Relaxed point defects in Ba2Lu2O5 (Ima2)

Each is one defect in a periodic cell, named by the atoms that it adds and removes. Nearby atoms may have rearranged, and its site needn't be the most stable one. Unless it was free, the lattice is the bulk crystal's, which may come from another functional.

Ba in place of one O atom (Ba21Lu20O49, charge -3, atomic moments summing to 0.5 μB), loosely relaxed in r2SCAN:
90
Lattice="-8.2748 3.1561 9.1983 8.2748 3.1561 9.1983 -8.2748 9.4683 -3.0661" pbc="T T T"
O -2.173 3.444 -0.302
O -5.914 9.623 -0.128
Lu -8.259 9.464 -0.041
Lu -4.135 8.562 0.33
O -0.183 1.605 1.534
O -8.02 7.932 1.513
O -4.134 8.716 2.432
Lu -8.127 6.385 3.037
Lu -0.144 6.385 3.037
Ba -10.107 9.293 3.048
Ba -6.468 9.766 3.025
Ba -1.878 3.261 3.054
Ba 1.563 3.356 3.185
O -5.997 5.85 3.219
O -2.272 5.849 3.218
Lu -4.135 6.749 3.173
O -8.024 7.952 4.544
O -0.246 7.951 4.544
O -0.111 1.6 4.557
O 0.108 4.821 4.629
O -8.63 11.074 4.571
O -4.134 7.379 5.193
O -12.411 11.441 5.154
O -5.997 3.533 5.764
O -2.275 3.534 5.761
O -6.004 10.066 5.781
O -2.264 10.063 5.774
Ba -6.364 6.168 6.004
Ba -1.907 6.169 6.006
Lu -0.128 3.174 6.128
Lu -4.134 9.224 6.124
Lu -8.178 9.495 6.086
Lu -0.092 9.495 6.085
Lu -12.41 9.583 6.081
O 2.109 3.004 6.24
Lu 4.14 3.637 6.161
Ba -9.929 6.413 6.161
Ba 1.659 6.413 6.16
O -10.37 9.011 6.172
Lu -4.136 2.831 6.318
O -8.402 11.058 7.621
O 0.132 11.058 7.621
O -8.148 4.714 7.702
O -0.121 4.715 7.702
O -7.868 7.921 7.655
O -0.401 7.921 7.654
O -12.41 10.217 8.068
O -4.135 8.774 8.153
O 4.14 4.05 8.302
O 2.18 6.601 8.899
Lu -4.135 6.827 8.9
Ba -10.039 9.274 8.996
Ba 1.768 9.275 8.994
Ba 1.758 3.166 9.082
Ba 6.519 3.165 9.083
O -10.632 12.776 9.065
Ba -6.411 3.177 9.228
Ba -1.859 3.176 9.23
Lu 4.141 5.912 9.226
Lu -8.165 6.319 9.198
Lu -0.103 6.319 9.197
O -6.047 12.207 9.205
O -2.228 12.204 9.199
Lu -8.287 12.621 9.157
Ba -6.448 9.574 9.329
Ba -1.823 9.571 9.33
Lu -4.136 13.035 9.326
O -5.977 6.085 9.569
O -2.291 6.086 9.568
O 0.187 4.763 10.734
O -8.281 7.918 10.72
O 0.012 7.919 10.719
O -8.526 11.087 10.71
O 4.139 5.321 11.238
O -4.134 13.709 11.264
Ba -4.135 5.06 11.371
O -6.141 9.685 12.158
O -2.131 9.681 12.151
Ba -6.439 12.451 12.246
Ba -10.076 12.921 12.223
Ba 1.882 6.418 12.251
Ba -1.558 6.513 12.383
Lu -4.136 9.25 12.655
O 0.113 4.757 13.756
O -0.104 7.977 13.826
O -7.915 14.23 13.769
O -4.135 8.807 14.731
Lu 0.131 6.331 15.326
O -2.105 6.16 15.439
O -6.176 12.167 15.372

Ba in place of one O atom (Ba21Lu20O49, charge -5, atomic moments summing to 0.2 μB), loosely relaxed in r2SCAN:
90
Lattice="-8.2748 3.1561 9.1983 8.2748 3.1561 9.1983 -8.2748 9.4683 -3.0661" pbc="T T T"
O -5.911 9.668 -0.067
Lu -8.216 9.477 -0.037
Lu -4.135 8.587 0.375
O -0.152 1.621 1.547
O -8.015 7.926 1.519
O -4.135 8.789 2.5
Lu -8.092 6.379 3.044
Lu -0.177 6.379 3.044
Ba -10.114 9.285 3.03
Ba -6.48 9.779 3.045
Ba -1.939 3.215 3.052
Lu -4.136 6.728 3.099
Ba 1.561 3.401 3.178
O -5.992 5.833 3.289
O -2.278 5.834 3.286
O -8.012 7.967 4.545
O -0.257 7.967 4.545
O -0.102 1.606 4.57
O 0.086 4.812 4.641
O -8.645 11.07 4.582
O -4.135 7.395 5.145
O -12.412 11.378 5.076
O -2.253 3.524 5.747
O -6.019 3.522 5.751
O -6.008 10.097 5.806
O -2.26 10.094 5.798
Ba -6.34 6.165 6.001
Ba -1.932 6.165 6
Lu -0.129 3.174 6.135
Lu 4.139 3.68 6.149
Ba -9.925 6.401 6.136
Ba 1.655 6.401 6.135
Lu -4.134 9.226 6.094
Lu -8.176 9.499 6.108
Lu -0.094 9.499 6.107
Lu -12.411 9.567 6.072
O 2.119 3.02 6.222
O -10.366 8.992 6.195
Ba -14.654 12.634 6.166
Ba -10.167 12.631 6.167
Lu -4.135 2.886 6.308
O -8.455 11.064 7.622
O 0.187 11.064 7.622
O -8.132 4.698 7.715
O -0.14 4.697 7.715
O -7.838 7.919 7.656
O -0.432 7.919 7.654
O -12.41 10.38 7.979
O -4.135 8.672 8.089
O 4.14 4.11 8.248
Lu -4.135 6.726 8.826
O -10.399 6.523 8.853
O 2.128 6.522 8.853
Ba -10.09 9.232 9.005
Ba 1.819 9.232 9.003
Ba 1.786 3.218 9.123
Ba 6.493 3.216 9.123
O -2.135 12.254 9.148
O -10.634 12.821 9.122
Lu 4.14 5.978 9.245
Lu -8.15 6.318 9.193
Lu -0.12 6.319 9.191
O -6.138 12.257 9.162
Lu -8.331 12.634 9.162
Ba -6.399 9.611 9.363
Ba -1.872 9.608 9.363
Lu -4.135 12.879 9.357
O -5.966 6.075 9.603
O -2.304 6.078 9.602
O 0.158 4.777 10.744
O -8.31 7.913 10.72
O 0.043 7.913 10.719
O -8.533 11.08 10.715
O 4.138 5.12 11.157
O -4.132 13.814 11.18
Ba -4.135 5.062 11.383
O -6.212 9.613 12.24
O -2.057 9.607 12.233
Ba -6.43 12.444 12.228
Ba -10.065 12.934 12.243
Ba 1.943 6.37 12.252
Ba -1.557 6.559 12.374
Lu -4.134 9.324 12.594
O 0.102 4.763 13.768
O -0.082 7.969 13.84
O -7.9 14.226 13.78
O -4.135 8.841 14.674
Lu 0.13 6.33 15.333
O -2.116 6.176 15.421
O -6.179 12.148 15.397

Ba in place of one Lu atom (Ba21Lu19O50, charge -1), relaxed in r2SCAN:
90
Lattice="-8.2748 3.1561 9.1983 8.2748 3.1561 9.1983 -8.2748 9.4683 -3.0661" pbc="T T T"
O -2.323 3.602 -0.209
O -6.018 9.861 -0.226
Lu -8.296 9.463 -0.049
O -0.293 1.583 1.508
O -8.071 7.917 1.511
O -8.464 11.01 1.511
O -4.136 8.582 2.227
O -5.993 5.907 2.873
O -2.283 5.906 2.868
Ba 1.721 3.014 3.107
Ba -1.803 3.29 3.07
Ba -10.044 9.317 3.053
Ba -6.497 9.604 3.053
Ba -1.774 9.606 3.054
Lu -4.137 6.752 3.267
O 0.156 4.762 4.577
O -8.088 7.865 4.56
O -0.183 7.865 4.559
O -8.465 11.073 4.561
O -4.135 7.178 5.329
O -12.409 11.78 5.336
O 2.27 2.757 5.902
O -10.541 9.117 5.915
O -6.021 9.861 5.861
O -2.252 9.858 5.854
O -6.009 3.557 5.976
O -2.261 3.553 5.966
Lu 0.014 3.162 6.095
Ba -10.018 6.486 6.149
Ba 1.748 6.484 6.148
Lu -8.266 9.469 6.076
Lu -0.007 9.47 6.076
Ba -6.459 12.476 6.111
Ba -1.812 12.471 6.112
Lu 4.138 3.635 6.222
Ba -6.499 6.18 6.163
Ba -1.773 6.177 6.162
Lu -4.135 2.732 6.349
Lu -4.136 9.069 6.276
Lu -12.412 9.925 6.317
O -8.628 4.671 7.628
O 0.356 4.672 7.629
O -8.131 7.933 7.638
O -0.141 7.933 7.637
O -8.419 11.01 7.638
O 0.146 11.01 7.64
O 4.14 4 8.304
O -4.136 8.855 8.321
O -12.41 10.372 8.368
O -2.022 5.792 8.845
O -6.253 5.795 8.852
O 2.324 6.762 8.998
O -10.531 13.012 8.965
O -6.008 12.203 9.09
O -2.268 12.205 9.088
Lu -8.251 12.618 9.149
Ba -6.537 3.261 9.188
Ba -1.734 3.262 9.189
Lu -8.335 6.287 9.153
Lu 0.06 6.285 9.153
Ba -10.051 9.342 9.193
Ba 1.78 9.346 9.192
Ba -6.499 9.591 9.19
Ba -1.774 9.593 9.191
Lu 4.137 5.839 9.34
Lu -12.413 12.211 9.374
Lu -4.138 13.043 9.408
Ba -4.135 6.675 9.584
O 0.295 4.739 10.707
O -8.106 7.841 10.709
O -0.167 7.842 10.707
O -8.475 11.072 10.709
O -8.082 14.165 10.71
O 4.14 5.38 11.402
O -4.136 13.526 11.455
O -4.135 7.077 12.136
O -6.015 9.823 12.093
O -2.258 9.82 12.084
Lu -8.28 9.459 12.219
Lu 0.006 9.46 12.219
Ba -1.719 6.167 12.304
Ba 1.807 6.444 12.267
Ba -6.503 12.476 12.25
Lu -4.136 9.067 12.633
O -0.153 7.917 13.773
O -8.082 14.23 13.759
O -4.135 8.782 14.713
O -2.269 5.913 15.092
O -6.01 12.274 15.118
Lu -0.012 6.317 15.292

Lu in place of one O atom (Ba20Lu21O49, charge +1), loosely relaxed in r2SCAN:
90
Lattice="-8.2748 3.1561 9.1983 8.2748 3.1561 9.1983 -8.2748 9.4683 -3.0661" pbc="T T T"
O -2.179 3.426 -0.251
Lu -8.572 9.415 -0.064
O -0.2 1.568 1.536
O -8.156 7.941 1.492
O -8.538 10.997 1.483
O -4.152 8.754 2.353
O -2.306 5.929 2.813
O -5.993 5.969 2.828
Ba -1.936 3.327 3.039
Lu -8.227 6.354 3.002
Ba -6.584 9.694 3.047
Ba -10.153 9.241 3.149
Ba 1.477 3.123 3.2
Lu -4.138 6.832 3.184
O -0.216 7.885 4.548
O 0.019 4.79 4.579
O -8.094 7.886 4.553
O -8.618 11.038 4.558
O -4.139 7.303 5.192
O -12.408 11.569 5.311
O -2.239 9.988 5.747
O -5.931 3.554 5.789
O -2.35 3.552 5.796
O -6.07 9.983 5.768
Ba -6.494 12.556 5.948
Lu 4.123 3.594 6.014
Ba -6.435 6.194 5.978
Ba -1.86 6.185 6
O -10.507 8.972 6.04
O 2.088 2.919 6.094
Lu -0.172 3.147 6.105
Ba 1.701 6.39 6.097
Lu -4.152 9.208 6.051
Lu -8.24 9.46 6.097
Lu -0.068 9.462 6.097
Lu -4.143 2.702 6.35
Lu -12.421 9.758 6.363
O -8.517 11.019 7.643
O 0.176 11.027 7.649
O -8.143 4.712 7.684
O -0.123 4.709 7.673
O -7.869 7.874 7.674
O -0.416 7.887 7.66
O -4.164 8.798 8.062
O 4.117 4.04 8.177
O -12.404 10.142 8.432
Lu -4.185 6.859 8.838
O 2.18 6.63 8.933
O -10.792 13.209 8.885
Ba 6.462 3.09 8.997
O -2.379 12.119 9.017
Ba -9.971 9.243 9.136
Ba 1.684 9.301 9.132
O -6.04 12.186 9.059
Lu -8.168 12.619 9.124
Ba -6.495 3.17 9.235
Ba -1.796 3.197 9.218
Lu 4.125 5.849 9.188
Lu -8.281 6.277 9.191
Lu 0.002 6.299 9.176
Ba -1.905 9.519 9.282
Ba -6.417 9.59 9.268
Lu -4.19 13.061 9.337
Lu -12.298 11.927 9.485
O -2.581 5.851 9.686
O -5.638 5.748 9.83
O 0.225 4.765 10.713
O -8.154 7.858 10.703
O -0.112 7.877 10.698
O -8.491 11.098 10.685
O -8.06 14.181 10.689
Lu -4.024 5.237 11.229
O 4.123 5.342 11.231
O -4.152 13.525 11.378
Ba 1.921 6.494 12.222
Lu -8.343 9.497 12.2
O -6.029 9.698 12.165
O -2.27 9.652 12.176
Ba -10.007 12.882 12.249
Ba -6.455 12.414 12.305
Ba -1.453 6.355 12.415
Lu -4.158 8.782 12.503
O -4.133 6.585 12.865
O -0.016 7.966 13.794
O -7.967 14.194 13.752
O -4.157 8.793 14.636
O -2.103 6.114 15.309
Lu 0.174 6.313 15.317
Ba -1.726 9.519 15.303
O -6.078 12.167 15.256

Lu in place of one O atom (Ba20Lu21O49, charge +3), loosely relaxed in r2SCAN:
90
Lattice="-8.2748 3.1561 9.1983 8.2748 3.1561 9.1983 -8.2748 9.4683 -3.0661" pbc="T T T"
O -2.236 3.563 -0.178
Lu -8.406 9.479 -0.039
O -0.183 1.578 1.495
O -7.993 7.957 1.493
O -4.137 8.624 2.461
O -6.016 5.906 2.937
O -2.26 5.903 2.926
Lu -8.258 6.332 3.017
Ba -1.811 3.312 3.121
Ba -10.03 9.364 3.111
Ba -6.504 9.625 3.122
Ba -1.77 9.625 3.123
Lu -4.136 6.716 3.33
O -0.104 1.573 4.541
O -8.364 11.041 4.548
O 0.182 4.788 4.58
O -8.115 7.852 4.6
O -0.161 7.852 4.6
O -4.135 7.111 5.388
O -12.411 12.085 5.665
O -5.999 9.899 5.874
O -2.275 9.895 5.869
O 2.268 2.789 5.973
O -6.016 3.5 6.009
O -2.259 3.502 6.005
O -10.536 9.219 6.004
Lu 0.062 3.17 6.066
Ba -6.51 6.136 6.1
Ba -1.763 6.138 6.108
Ba -10.079 6.493 6.082
Ba 1.805 6.496 6.077
Lu -8.193 9.438 6.114
Lu -0.082 9.437 6.114
Ba -6.356 12.488 6.103
Ba -1.917 12.486 6.105
Lu -4.137 9.045 6.209
Lu 4.137 3.64 6.257
Lu -12.411 10.022 6.438
Lu -4.137 2.775 6.505
O -8.442 4.719 7.65
O 0.17 4.721 7.652
O -7.963 7.88 7.666
O -0.303 7.88 7.666
O -8.372 11.015 7.664
O 0.098 11.015 7.665
O 4.14 4.154 8.3
O -4.137 8.873 8.272
O -12.408 10.205 8.525
O -13.886 13.11 8.633
O -10.932 13.112 8.626
O 2.245 6.727 9.029
Ba -6.825 3.136 9.098
Ba -1.447 3.139 9.1
O -6.005 12.29 9.15
O -2.272 12.287 9.145
Lu -8.377 6.312 9.174
Lu 0.115 6.315 9.174
Ba -9.997 9.324 9.187
Ba 1.725 9.332 9.186
Ba -6.497 9.668 9.233
Ba -1.777 9.664 9.233
Lu -8.145 12.636 9.16
O -5.645 5.707 9.399
O -2.643 5.706 9.388
Lu 4.141 5.936 9.398
Lu -4.143 7.127 9.353
Lu -4.137 13.123 9.531
Lu -12.406 12.006 9.58
Lu -4.139 4.293 10.18
O 0.184 4.737 10.693
O -8.067 7.852 10.71
O -0.203 7.852 10.708
O -8.557 11.112 10.691
O 4.139 5.401 11.431
O -4.136 13.576 11.605
O -6.039 9.921 12.084
O -2.236 9.915 12.071
Lu -8.292 9.488 12.216
Ba -6.561 6.209 12.256
Ba -1.712 6.211 12.251
Ba 1.813 6.468 12.319
Ba -6.52 12.524 12.309
Lu -4.137 9.155 12.395
O 0.103 4.729 13.739
O -8.187 14.198 13.745
O -0.184 7.942 13.776
O -4.137 8.606 14.403
O -2.272 5.941 15.163
O -6.016 12.38 15.206
Lu -0.066 6.326 15.262

Lu in place of one O atom (Ba20Lu21O49, charge +5), loosely relaxed in r2SCAN:
90
Lattice="-8.2748 3.1561 9.1983 8.2748 3.1561 9.1983 -8.2748 9.4683 -3.0661" pbc="T T T"
O -2.207 3.505 -0.078
Lu -8.423 9.541 -0.066
Lu -4.512 8.856 0.424
O -6.537 8.785 0.621
O 0.061 1.546 1.552
O -8.443 10.929 1.573
O -4.063 8.551 2.432
O -6.111 5.921 2.855
O -2.262 5.867 2.93
Ba -1.767 3.305 3.128
Ba -1.784 9.547 3.134
Ba -10.085 9.445 3.213
Ba -6.43 9.646 3.204
Lu -4.171 6.654 3.304
O -8.102 7.867 4.512
O 0.219 4.721 4.57
O -0.173 7.795 4.623
O -8.323 11.027 4.6
O -4.178 7.064 5.366
O -12.437 11.939 5.485
O 2.293 2.797 5.941
O -6.072 3.461 5.942
O -2.304 9.837 5.864
O -2.258 3.43 5.982
O -10.524 9.165 6.007
O -6.01 9.88 5.95
Ba -9.721 12.454 6.025
Lu 0.072 3.132 6.066
Ba -1.8 6.075 6.096
Ba 1.766 6.423 6.131
Lu -8.176 9.379 6.14
Lu -0.134 9.357 6.144
Ba -1.944 12.406 6.092
Ba -15.117 12.451 6.061
Ba -6.358 12.477 6.119
Ba -6.498 6.069 6.156
Ba -10.075 6.473 6.243
Lu -4.158 8.995 6.211
Lu 4.149 3.671 6.28
Lu -4.175 2.724 6.374
Lu -12.422 9.951 6.387
O -8.431 4.631 7.714
O 0.139 4.645 7.687
O -7.966 7.814 7.67
O -0.322 7.812 7.69
O -0.029 10.94 7.72
O -8.439 10.964 7.711
O 4.142 4.13 8.336
O -4.15 8.859 8.282
O -12.395 10.337 8.433
O -5.952 12.247 9.031
O -2.597 5.717 9.109
Ba 1.735 9.209 9.132
O -5.62 5.679 9.151
Lu -0.029 6.238 9.204
Lu -8.332 6.278 9.207
O 2.165 6.578 9.194
Ba -6.504 9.616 9.25
Ba -1.852 9.627 9.199
O -2.262 12.224 9.214
Lu -8.026 12.572 9.193
Ba -10.057 9.315 9.262
Lu -4.124 7.152 9.396
Lu 4.134 5.892 9.465
Lu -4.117 13.08 9.538
Lu -4.091 4.337 9.652
O -7.973 7.807 10.731
O -0.306 7.847 10.718
O -8.524 11.074 10.697
O -8.207 14.145 10.674
O -0.105 4.644 10.753
O -4.113 7.499 11.413
O 4.152 5.399 11.503
O -4.191 13.477 11.61
O -3.929 4.289 11.686
O -2.144 10.04 11.942
O -6.017 9.936 12.125
Lu -8.258 9.45 12.235
Ba -1.913 6.111 12.295
Ba -6.367 6.231 12.299
Ba 1.758 6.418 12.261
Lu -0.062 9.318 12.346
Ba -6.546 12.493 12.373
Lu -4.067 9.279 12.472
O -0.296 7.907 13.822
O -8.203 14.163 13.789
O -4.091 8.686 14.484
O -2.298 5.897 15.184
Lu -0.093 6.26 15.28
O -6.064 12.328 15.293

Lu in place of one O atom (Ba20Lu21O49, charge -1), loosely relaxed in r2SCAN:
90
Lattice="-8.2748 3.1561 9.1983 8.2748 3.1561 9.1983 -8.2748 9.4683 -3.0661" pbc="T T T"
O -5.65 9.932 -0.382
O -2.131 3.396 -0.247
Lu -8.358 9.467 -0.042
O -0.155 1.592 1.532
O -7.925 7.956 1.481
O -4.137 8.596 2.289
O -2.307 5.846 2.91
O -5.971 5.852 2.917
Ba -1.852 3.254 3.035
Lu -8.171 6.383 3.002
Lu -0.106 6.382 3.001
Ba -10.133 9.36 3.101
Ba -6.476 9.745 3.053
Ba 1.611 3.291 3.245
Lu -4.137 6.752 3.225
O -8.026 7.932 4.542
O -0.25 7.93 4.54
O -0.07 1.581 4.559
O 0.078 4.831 4.608
O -8.57 11.053 4.579
O -4.135 7.357 5.205
O -12.412 11.366 5.204
O -6.008 3.485 5.734
O -2.268 3.484 5.735
O -5.985 10.062 5.798
O -2.285 10.06 5.788
Ba -6.409 6.127 5.952
Ba -1.865 6.127 5.952
Lu -0.129 3.164 6.126
Lu -8.151 9.47 6.112
Lu -0.121 9.468 6.109
O 2.104 2.989 6.206
Lu 4.138 3.585 6.158
Ba -9.938 6.411 6.172
Ba 1.662 6.411 6.169
Lu -4.135 9.208 6.157
Lu -12.412 9.526 6.191
Ba -14.692 12.583 6.163
Ba -10.13 12.582 6.161
O -10.334 9.039 6.285
Lu -4.138 2.864 6.377
O -8.096 4.712 7.707
O -0.176 4.713 7.706
O -7.761 7.871 7.674
O -0.511 7.869 7.671
O -8.393 11.041 7.657
O 0.119 11.04 7.656
O -4.135 8.691 8.172
O 4.137 4.038 8.275
O -12.411 10.028 8.327
Lu -4.134 6.64 8.687
O -10.89 13.087 8.813
O 2.136 6.558 8.953
Ba 1.756 3.151 9.063
Ba 6.518 3.151 9.062
Ba -9.969 9.234 9.058
Ba 1.696 9.237 9.057
Lu 4.139 5.884 9.209
Lu -8.142 6.291 9.221
Lu -0.127 6.292 9.221
O -6.049 12.245 9.211
O -2.232 12.242 9.202
Lu -8.199 12.625 9.157
Ba -6.386 9.587 9.324
Ba -1.888 9.582 9.324
Lu -12.408 11.813 9.417
Lu -4.139 13.086 9.353
O -5.696 5.943 9.831
O -2.57 5.946 9.834
O 0.16 4.751 10.731
O -8.155 7.901 10.702
O -0.116 7.903 10.701
O -8.628 11.109 10.678
Lu -4.135 5.062 11.229
O 4.136 5.352 11.226
O -4.137 13.736 11.294
O -2.149 9.75 12.092
O -6.13 9.752 12.098
Ba 1.852 6.414 12.232
Ba -6.42 12.516 12.296
Ba -10.073 12.901 12.253
Ba -1.608 6.448 12.444
Lu -4.139 9.494 12.743
O 0.069 4.738 13.758
O -0.08 7.989 13.807
O -7.978 14.21 13.777
O -4.138 8.708 14.688
Lu 0.131 6.321 15.325
O -2.102 6.146 15.407
O -6.213 12.193 15.48

Lu in place of one O atom (Ba20Lu21O49, charge -3), loosely relaxed in r2SCAN:
90
Lattice="-8.2748 3.1561 9.1983 8.2748 3.1561 9.1983 -8.2748 9.4683 -3.0661" pbc="T T T"
Lu -8.232 9.485 -0.02
O -2.175 3.453 0.071
Ba -6.418 6.266 0.055
O -8.069 7.957 1.522
O 0.542 1.652 1.639
O -4.21 8.38 2.078
O -2.242 5.899 2.921
Ba -1.86 9.624 3.05
Ba -1.806 3.29 3.076
O -6.074 5.913 3.115
Ba -10.134 9.28 3.091
Ba -6.453 9.65 3.185
Lu -4.152 6.707 3.262
Ba 1.643 3.451 3.771
O -0.175 7.912 4.549
O -0.19 1.604 4.611
O -8.203 7.842 4.588
O -8.756 11.019 4.647
O 0.063 4.939 4.799
O -12.294 11.412 5.019
O -4.127 7.459 5.189
O -2.316 3.642 5.689
O -6.07 3.533 5.915
O -10.643 8.755 6.011
Ba -1.852 12.357 6.01
Ba -6.454 6.244 6.105
Ba -1.799 6.305 6.127
Lu -8.443 9.392 6.148
Lu 0.09 9.421 6.097
O -6.255 9.705 6.131
Ba -6.525 12.388 6.085
Lu -4.126 2.815 6.212
Ba 1.882 6.369 6.22
Lu -4.15 9.318 6.174
O -2.065 9.749 6.165
Lu -0.26 3.147 6.286
Lu 4.081 3.251 6.321
Lu -12.372 9.815 6.327
O 1.95 2.934 6.351
O -0.043 7.903 7.649
O 0.312 11.066 7.623
O -8.418 4.654 7.72
O -8.201 7.852 7.707
O -8.574 10.977 7.679
O -0.038 4.71 7.76
O 4.154 4.24 8.197
O -4.079 8.767 8.247
O -12.317 10.354 8.356
Ba -6.456 3.043 8.857
O -6.021 6.103 8.945
O -2.117 12.366 8.907
Lu -3.977 6.805 8.953
O 2.357 6.817 8.986
Ba -6.494 9.507 9.13
Ba -1.695 9.586 9.094
O -5.997 12.123 9.066
O -10.4 12.965 9.139
Lu -8.24 6.304 9.208
Lu 0.117 6.345 9.215
Lu -8.216 12.589 9.167
Ba -10.067 9.331 9.287
Lu -12.332 12.259 9.319
Lu -4.107 12.97 9.286
Ba -1.967 3.438 9.356
Lu 4.156 5.886 9.41
O -2.039 6.274 9.357
O 0.301 4.749 10.742
O -0.002 7.921 10.72
O -8.411 11.04 10.725
O -8.069 14.158 10.708
Lu -5.559 5.188 10.827
O -8.096 7.831 10.816
O -4.367 7.031 11.132
O -4.117 13.577 11.277
O 4.094 5.372 11.432
O -2.318 9.759 11.959
Ba -1.875 6.14 12.189
Lu -0.031 9.466 12.241
O -6.02 9.764 12.196
Ba -6.434 12.452 12.233
Ba 1.776 6.436 12.319
Lu -4.167 8.844 12.274
Lu -8.302 9.511 12.256
O -8.043 14.131 13.704
O -0.3 7.893 13.764
O -4.213 8.192 14.259
O -5.955 12.143 15.145
Lu -0.004 6.291 15.248
O -2.138 5.973 15.383
Ba -1.884 9.342 15.388

Lu in place of one O atom (Ba20Lu21O49, charge +2, atomic moments summing to 0.4 μB), relaxed in r2SCAN:
90
Lattice="-8.2748 3.1561 9.1983 8.2748 3.1561 9.1983 -8.2748 9.4683 -3.0661" pbc="T T T"
O -2.208 3.45 -0.238
Lu -8.557 9.408 -0.063
O -0.15 1.562 1.52
O -8.117 7.935 1.484
O -8.504 10.988 1.482
O -4.142 8.698 2.409
O -2.305 5.945 2.933
O -5.99 5.978 2.933
Lu -8.252 6.361 2.993
Ba -1.932 3.32 3.054
Ba -10.152 9.303 3.14
Ba -6.576 9.673 3.069
Ba 1.485 3.121 3.178
Lu -4.14 6.826 3.346
O -0.164 7.883 4.544
O 0.093 4.792 4.574
O -8.134 7.888 4.553
O -8.573 11.047 4.572
O -12.414 11.586 5.293
O -4.144 7.214 5.438
O -6 3.516 5.757
O -2.291 3.513 5.751
O -2.251 9.936 5.819
Ba -1.739 6.141 5.939
Ba -6.553 6.152 5.945
O -6.054 9.94 5.855
Lu 4.12 3.611 6.041
O -10.518 9.005 6.048
Ba -6.485 12.529 5.964
Ba -1.825 12.519 5.955
O 2.127 2.885 6.069
Lu -0.131 3.135 6.102
Ba -10.011 6.407 6.147
Lu -8.257 9.457 6.11
Lu -0.045 9.455 6.107
Ba 1.708 6.417 6.154
Lu -4.15 9.17 6.192
Lu -4.146 2.805 6.356
Lu -12.425 9.801 6.374
O -8.188 4.71 7.679
O -0.099 4.707 7.673
O -7.922 7.863 7.663
O -0.38 7.873 7.656
O -8.523 11.013 7.654
O 0.192 11.016 7.654
O 4.12 4.033 8.164
O -4.162 8.586 8.202
Lu -4.148 6.496 8.309
O -12.416 10.232 8.438
O -10.892 13.271 8.808
O 2.192 6.633 8.953
O -2.366 12.106 9.011
O -6.013 12.148 9.059
Lu -8.118 12.598 9.129
Ba -6.514 3.179 9.209
Ba -1.785 3.185 9.217
Lu 4.122 5.832 9.209
Lu -8.337 6.288 9.184
Lu 0.025 6.299 9.183
Ba -10.012 9.283 9.16
Ba 1.712 9.313 9.154
Ba -6.424 9.514 9.25
Ba -1.891 9.472 9.267
Lu -4.175 13.055 9.363
Lu -12.349 12 9.52
O -2.628 6.007 9.61
O -5.559 5.917 9.685
O 0.191 4.748 10.71
O -8.173 7.859 10.698
O -0.102 7.874 10.705
O -8.523 11.091 10.676
O -8.085 14.16 10.691
Lu -4.035 5.314 11.115
O 4.124 5.329 11.246
O -4.148 13.583 11.388
O -6.01 9.718 12.063
O -2.286 9.689 12.09
Ba 1.925 6.49 12.239
Lu -8.311 9.503 12.184
Ba -6.438 12.466 12.308
Ba -10.005 12.845 12.272
Ba -1.461 6.331 12.409
O -4.131 6.775 12.63
Lu -4.155 8.921 12.61
O -0.087 7.97 13.793
O -8.008 14.201 13.767
O -4.157 8.834 14.69
O -2.151 6.062 15.267
Lu 0.125 6.298 15.313
O -6.065 12.177 15.261

Lu in place of one O atom (Ba20Lu21O49, charge +4, atomic moments summing to 0.4 μB), relaxed in r2SCAN:
90
Lattice="-8.2748 3.1561 9.1983 8.2748 3.1561 9.1983 -8.2748 9.4683 -3.0661" pbc="T T T"
O -2.236 3.567 -0.154
Lu -8.405 9.479 -0.044
O -0.155 1.587 1.502
O -8.005 7.96 1.488
O -4.137 8.618 2.462
O -6.03 5.915 2.928
O -2.247 5.911 2.918
Ba 1.699 3.024 3.082
Ba -1.815 3.315 3.126
Ba -10.027 9.371 3.098
Ba -6.502 9.619 3.13
Ba -1.773 9.618 3.131
Lu -4.137 6.707 3.322
O -0.081 1.586 4.528
O -8.36 11.043 4.544
O 0.201 4.789 4.575
O -8.142 7.848 4.59
O -0.134 7.848 4.59
O -4.135 7.098 5.381
O -12.412 12.079 5.638
O -6.003 9.88 5.898
O -2.271 9.877 5.892
O 2.279 2.79 5.959
O -6.023 3.502 6.006
O -2.252 3.503 6
O -10.543 9.208 5.986
Lu 0.068 3.178 6.07
Ba -6.519 6.145 6.082
Ba -1.754 6.146 6.087
Ba -10.067 6.492 6.118
Ba 1.794 6.494 6.114
Lu -8.211 9.433 6.104
Lu -0.064 9.433 6.104
Ba -6.357 12.479 6.117
Ba -1.916 12.477 6.119
Lu -4.137 9.026 6.21
Lu 4.138 3.642 6.293
Lu -12.412 10.019 6.423
Lu -4.137 2.773 6.485
O -8.434 4.726 7.655
O 0.161 4.728 7.657
O -7.982 7.878 7.66
O -0.287 7.878 7.66
O -8.386 11.016 7.659
O 0.112 11.016 7.658
O 4.14 4.147 8.33
O -4.136 8.801 8.278
O -12.409 10.223 8.51
O -13.873 13.127 8.624
O -10.948 13.128 8.618
Ba -6.83 3.139 9.087
Ba -1.444 3.142 9.09
O 2.245 6.729 9.052
O -6.007 12.295 9.12
O -2.269 12.294 9.115
Lu -8.384 6.32 9.184
Lu 0.12 6.323 9.184
Ba -10.011 9.327 9.195
Ba 1.738 9.333 9.194
Ba -6.517 9.677 9.184
Ba -1.757 9.674 9.184
Lu -8.144 12.636 9.155
Lu 4.141 5.935 9.419
O -5.616 5.738 9.463
O -2.666 5.735 9.452
Lu -4.139 7.145 9.458
Lu -4.137 13.121 9.523
Lu -12.408 12.011 9.582
Lu -4.138 4.243 10.158
O 0.156 4.745 10.7
O -8.023 7.855 10.708
O -0.249 7.855 10.706
O -8.545 11.115 10.686
O 4.139 5.416 11.453
O -4.136 13.568 11.597
O -6 9.912 12.019
O -2.276 9.908 12.007
Lu -8.283 9.485 12.205
Lu 0.008 9.485 12.205
Ba -1.697 6.181 12.276
Ba 1.818 6.472 12.324
Ba -6.522 12.53 12.296
Lu -4.137 9.174 12.447
O 0.083 4.743 13.726
O -8.19 14.2 13.742
O -0.202 7.943 13.771
O -4.137 8.61 14.423
O -2.283 5.943 15.148
O -6.009 12.369 15.189
Lu -0.07 6.333 15.267
